Relaxed structures from a DFT study of the gas-phase reaction WCl5 + SiH3NHSiH3 → W(N(SiH3)2)Cl4 + HCl; second reactant: a molecular model of an imide bridge, surface modeled: silicon nitride

They can include metastable forms and fragments. Learned potentials proposed many of the starting structures.

A free molecule (4 Cl, 6 H, 1 N, 2 Si and 1 W atoms, doublet), relaxed in ωB97X-D3(BJ):
14
pbc="F F F"
W 1.542 -0.549 0.066
Cl 2.345 1.29 1.228
Cl 2.885 0.07 -1.656
Cl 1.088 -2.513 -1.082
Cl 2.056 -1.831 1.867
Si -1.556 -1.059 0.182
H -1.925 -1.569 -1.154
H -1.168 -2.131 1.116
H -2.652 -0.24 0.757
N -0.197 0.07 -0.009
Si -0.52 1.799 -0.271
H -0.582 2.463 1.047
H 0.525 2.36 -1.146
H -1.841 1.839 -0.946

The reactants' complex (5 Cl, 7 H, 1 N, 2 Si and 1 W atoms, doublet), relaxed in ωB97X-D3(BJ):
16
pbc="F F F"
W 0.918 1.53 -0.531
Cl -0.815 2.056 -1.932
Cl 1.964 0.385 -2.248
Cl 2.205 3.345 -0.896
Cl -0.211 2.638 1.172
Cl 2.192 0.487 1.046
Si 0.505 -1.915 -0.02
H 0.507 -2.151 1.44
H -0.361 -2.92 -0.686
H 1.856 -1.943 -0.597
N -0.342 -0.343 -0.267
H -0.792 -0.396 -1.182
Si -1.655 -0.181 0.957
H -2.582 0.883 0.533
H -2.357 -1.493 0.936
H -1.033 0.016 2.276
